Relaxed point defects in Sc4HfN5 (Immm)

Each is one defect in a periodic cell, named by the atoms that it adds and removes. Nearby atoms may have rearranged, and its site needn't be the most stable one. Unless it was free, the lattice is the bulk crystal's, which may come from another functional.

One Sc vacancy (Hf6N30Sc23), relaxed in r2SCAN:
59
Lattice="-3.1835 -8.9818 0 -9.5506 0 0 4.7753 -2.2454 -7.9655" pbc="T T T"
N -1.592 -8.981 -7.958
N 1.597 -9.002 -7.959
Hf -4.777 -6.719 -7.953
N -4.777 -4.493 -7.956
N -1.679 -4.491 -7.872
N 1.679 -4.497 -7.872
Hf -4.775 -2.26 -7.944
N -0.001 -2.265 -6.458
Sc -6.365 -8.988 -6.352
Sc -3.177 -8.972 -6.369
Sc -0.009 -8.992 -6.356
N -6.361 -6.74 -6.409
N -3.192 -6.737 -6.413
N 0.001 -6.725 -6.428
Sc 0 -4.496 -6.373
N -3.187 -2.244 -6.434
N 3.186 -2.242 -6.432
Sc -6.363 -4.488 -6.318
Sc -3.189 -4.487 -6.318
N -7.961 -8.991 -4.761
N -4.767 -8.975 -4.787
N -1.6 -8.973 -4.792
N -1.585 -4.502 -4.766
N 1.583 -4.504 -4.766
Sc -1.586 -2.247 -4.774
Sc 1.586 -2.247 -4.774
Sc -7.951 -6.732 -4.743
Sc -4.782 -6.747 -4.733
Sc -1.596 -6.735 -4.748
N -4.775 -4.477 -4.73
Sc -4.776 -2.242 -4.67
N -6.473 -2.244 -3.297
N -3.079 -2.244 -3.296
Sc -9.527 -9.028 -3.191
Sc -6.396 -9.039 -3.186
Sc -3.182 -8.994 -3.222
N -9.555 -6.728 -3.192
N -6.368 -6.74 -3.194
N -3.18 -6.75 -3.187
Sc -0.003 -4.484 -3.223
Sc -6.34 -4.432 -3.173
Sc -3.209 -4.44 -3.172
N 0 -2.244 -3.199
N -11.131 -8.996 -1.556
N -4.787 -9.01 -1.553
Sc -4.782 -6.753 -1.617
Sc -7.953 -6.722 -1.624
Sc -1.592 -6.738 -1.62
Sc -7.916 -2.242 -1.645
Sc -1.636 -2.25 -1.642
N -7.961 -8.866 -1.534
N -4.773 -4.608 -1.519
N -7.947 -4.463 -1.542
N -1.605 -4.479 -1.545
N -9.558 -6.716 -0.001
Hf -6.333 -4.425 -0.033
Hf -3.216 -4.43 -0.028
Hf -6.336 -0.069 -0.046
Hf -3.218 -0.071 -0.046

One N vacancy (Hf6N29Sc24), relaxed in r2SCAN:
59
Lattice="-3.1835 -8.9818 0 -9.5506 0 0 4.7753 -2.2454 -7.9655" pbc="T T T"
Hf -4.771 -6.748 -7.961
Hf -1.597 -6.749 -7.962
N -6.366 -6.734 -6.408
N -3.185 -6.737 -6.404
N 0 -6.736 -6.41
N -3.183 -2.244 -6.4
N -0.008 -2.249 -6.399
N 3.191 -2.245 -6.4
Sc -6.37 -8.986 -6.332
Sc -3.174 -8.975 -6.345
Sc -0.005 -8.975 -6.343
Sc -6.373 -4.499 -6.339
Sc -3.182 -4.484 -6.337
Sc 0.005 -4.497 -6.339
N -7.952 -8.989 -4.771
N -4.782 -8.991 -4.768
N -1.591 -8.983 -4.779
Sc -7.966 -6.729 -4.766
Sc -4.774 -6.739 -4.778
Sc -1.585 -6.746 -4.766
N -4.769 -4.481 -4.767
N -1.598 -4.483 -4.767
N 1.592 -4.491 -4.776
Sc -4.838 -2.247 -4.826
Sc -1.528 -2.243 -4.828
Sc 1.592 -2.244 -4.765
Sc -9.545 -8.987 -3.201
Sc -3.19 -8.987 -3.201
Sc -6.366 -8.896 -3.201
N -9.55 -6.735 -3.189
N -6.368 -6.747 -3.19
N -3.182 -6.725 -3.19
Sc -3.185 -4.577 -3.209
Sc -6.36 -4.485 -3.205
Sc -0.006 -4.485 -3.208
N -6.355 -2.245 -3.185
N -0.012 -2.247 -3.185
N -11.142 -8.982 -1.561
N -7.954 -8.985 -1.565
N -4.78 -8.99 -1.567
Sc -7.965 -6.731 -1.621
Sc -4.776 -6.735 -1.607
Sc -1.585 -6.742 -1.622
N -7.959 -4.49 -1.553
N -4.77 -4.484 -1.561
N -1.596 -4.487 -1.557
Sc -7.959 -2.246 -1.625
Sc -4.838 -2.247 -1.559
Sc -1.53 -2.242 -1.56
Hf -9.556 -8.971 -0.003
Hf -3.177 -8.967 -0.002
N -9.55 -6.737 0
N -6.367 -6.737 -0.001
N -3.183 -6.738 -0.002
Hf -3.182 -4.491 -0.008
N -9.557 -2.245 -0.007
N -6.361 -2.242 -0.007
N -3.183 -2.245 -0.01
Hf -3.184 -0.003 -0.007
